Relaxed point defects in InCuTe2 (Pmc21)

Each is one defect in a periodic cell, named by the atoms that it adds and removes. Nearby atoms may have rearranged, and its site needn't be the most stable one. Unless it was free, the lattice is the bulk crystal's, which may come from another functional.

In in place of one Te atom (Cu12In13Te23, charge -1), relaxed in r2SCAN+rVV10:
48
Lattice="0 7.5605 -7.2143 0 7.5605 7.2143 13.1223 0 0" pbc="T T T"
Te 2.177 6.412 -4.62
Te 10.917 6.429 -4.633
Te 6.559 6.494 -4.615
Te 8.751 9.867 -4.372
Te 13.085 9.912 -4.397
Te 4.412 10.002 -4.394
Cu 2.217 8.862 -3.806
In 4.397 5.011 -3.602
In 8.726 4.988 -3.606
In 13.094 4.983 -3.603
Cu 10.938 8.783 -3.585
Cu 6.542 8.858 -3.557
Te 2.183 8.814 -1.225
Te 6.575 1.087 -1.019
Te 10.929 1.076 -1.023
Te 6.559 8.618 -0.998
Te 10.937 8.626 -1.011
Te 4.381 5.216 -0.773
Te 8.747 5.187 -0.793
Te 13.086 5.199 -0.779
Te 8.751 12.749 -0.788
Te 4.404 12.754 -0.76
Te 13.097 12.754 -0.827
Cu 2.163 6.413 -0.428
In 4.39 2.511 0.045
In 8.757 2.518 0.041
In 13.11 2.495 0.045
In 4.377 10.097 -0.008
In 8.749 10.079 0.014
In 13.113 10.115 -0.02
Cu 2.175 13.756 0.031
Cu 10.936 13.829 0.018
Cu 6.581 13.85 0.031
Cu 6.591 6.264 0.087
Cu 10.892 6.287 0.084
In 2.189 6.908 2.114
Te 6.536 6.329 2.643
Te 10.964 6.346 2.639
Te 4.443 9.848 2.824
Te 13.099 9.814 2.815
Te 8.751 9.854 2.827
In 0.386 5.153 3.488
In 8.758 5.015 3.604
In 3.984 5.236 3.587
Cu 6.603 8.687 3.618
Cu 10.903 8.708 3.618
Cu 2.218 9.132 3.737
Te 2.193 8.602 6.213

In in place of one Te atom (Cu12In13Te23, charge +2, atomic moments summing to 0.7 μB), relaxed in r2SCAN+rVV10:
48
Lattice="0 7.5605 -7.2143 0 7.5605 7.2143 13.1223 0 0" pbc="T T T"
Te 2.157 6.402 -4.652
Te 6.499 6.471 -4.651
Te 10.945 6.471 -4.648
Te 4.337 9.932 -4.358
Te 8.727 9.855 -4.405
Te 13.108 9.945 -4.358
Cu 2.158 8.77 -3.665
In 4.35 5.003 -3.582
In 13.083 5.018 -3.576
In 8.714 5.07 -3.614
Cu 6.521 8.828 -3.608
Cu 10.926 8.819 -3.609
Te 6.555 1.086 -1.031
Te 10.899 1.09 -1.027
Te 10.913 8.643 -1.046
Te 2.174 8.724 -1.026
Te 6.549 8.654 -1.043
Te 4.368 12.802 -0.874
Te 13.096 12.797 -0.869
Te 8.741 5.221 -0.805
Te 8.737 12.753 -0.759
Te 4.417 5.172 -0.744
Te 13.062 5.178 -0.743
Cu 2.18 6.296 -0.385
In 4.364 2.457 0.047
In 8.724 2.544 0.006
In 13.08 2.468 0.048
Cu 6.595 6.325 0.021
Cu 10.888 6.32 0.039
In 8.734 10.074 0.017
In 13.047 10.139 -0.041
In 4.41 10.151 -0.031
Cu 2.169 13.806 -0.01
Cu 6.546 13.858 0.002
Cu 10.928 13.864 0.003
In 2.116 6.86 2.257
Te 6.604 6.45 2.574
Te 10.815 6.448 2.583
Te 4.405 9.84 2.792
Te 8.738 9.943 2.826
Te 13.045 9.863 2.778
In 0.025 5.163 3.493
In 4.223 5.174 3.472
Cu 6.603 8.786 3.618
Cu 10.878 8.787 3.619
In 8.696 4.957 3.669
Cu 2.153 9.155 3.676
Te 2.155 8.625 6.162

In in place of one Te atom (Cu12In13Te23, charge -2, atomic moments summing to 0.5 μB), loosely relaxed in r2SCAN+rVV10:
48
Lattice="0 7.5605 -7.2143 0 7.5605 7.2143 13.1223 0 0" pbc="T T T"
Te 2.151 6.402 -4.595
Te 10.876 6.446 -4.647
Te 6.597 6.514 -4.642
Te 4.43 9.929 -4.393
Te 8.763 9.908 -4.372
Te 13.076 9.906 -4.383
Cu 2.202 8.851 -3.774
In 4.42 5.025 -3.65
In 8.718 4.972 -3.607
In 13.037 4.981 -3.598
Cu 10.927 8.78 -3.578
Cu 6.585 8.855 -3.539
Te 2.19 8.764 -1.191
Te 2.188 1.054 -1.007
Te 6.566 1.098 -1.038
Te 10.936 1.106 -1.029
Te 6.557 8.628 -0.984
Te 10.94 8.612 -1.012
Te 0.028 5.21 -0.79
Te 4.42 5.198 -0.833
Te 8.776 5.199 -0.784
Te 8.761 12.75 -0.803
Te 4.395 12.771 -0.772
Te 13.106 12.751 -0.82
Cu 2.231 6.373 -0.319
In 4.368 2.517 0.044
In 8.746 2.521 0.037
In 0 10.107 -0.005
In 4.363 10.115 0.002
In 8.757 10.077 0.008
Cu 6.589 13.857 0.006
Cu 10.942 13.851 0.002
In 0.011 2.514 0.056
Cu 6.597 6.264 0.085
Cu 10.95 6.265 0.09
Cu 2.174 13.778 0.058
In 2.181 6.941 2.163
Te 6.463 6.327 2.642
Te 10.972 6.339 2.643
Te 8.744 9.833 2.817
Te 4.419 9.891 2.821
Te 13.09 9.856 2.821
In 0.427 5.166 3.491
In 8.72 5.062 3.576
In 3.882 5.16 3.555
Cu 6.572 8.697 3.596
Cu 10.912 8.706 3.608
Cu 2.203 9.043 3.713

In in place of one Cu atom (Cu11In13Te24, charge +2), relaxed in r2SCAN+rVV10:
48
Lattice="0 7.5605 -7.2143 0 7.5605 7.2143 13.1223 0 0" pbc="T T T"
Te 6.583 6.478 -4.631
Te 10.914 6.478 -4.63
Te 2.189 6.454 -4.418
Te 4.4 9.878 -4.407
Te 8.748 9.888 -4.429
Te 13.1 9.874 -4.406
In 4.492 4.958 -3.595
In 8.749 5.001 -3.609
In 13.006 4.959 -3.594
Cu 6.584 8.831 -3.597
Cu 10.912 8.831 -3.598
Cu 2.192 8.927 -3.589
Te 2.181 1.319 -1.087
Te 10.9 8.649 -1.049
Te 2.185 8.663 -1.045
Te 6.594 8.651 -1.048
Te 4.581 12.683 -0.888
Te 12.913 12.687 -0.89
Te 4.384 5.249 -0.806
Te 8.747 5.226 -0.814
Te 13.112 5.248 -0.805
Te 8.747 12.777 -0.817
In 4.493 2.595 0.024
In 8.744 2.563 -0.011
In 12.994 2.595 0.026
Cu 2.186 6.294 -0.01
Cu 6.576 6.3 -0.002
Cu 10.92 6.299 -0.002
In 4.403 9.993 0.016
In 13.091 9.996 0.011
In 8.748 10.11 0.011
In 2.187 13.848 -0.009
Cu 6.634 13.918 0.048
Cu 10.858 13.918 0.051
Te 2.185 6.462 2.555
Te 6.591 6.472 2.554
Te 10.902 6.469 2.554
Te 4.376 9.862 2.81
Te 8.745 9.895 2.803
Te 13.102 9.866 2.805
In 4.398 5.02 3.464
In 13.097 5.017 3.463
In 8.747 4.994 3.59
Cu 2.172 8.813 3.559
Cu 6.571 8.819 3.605
Cu 10.915 8.814 3.606
Te 6.579 8.664 6.157
Te 10.907 8.663 6.158
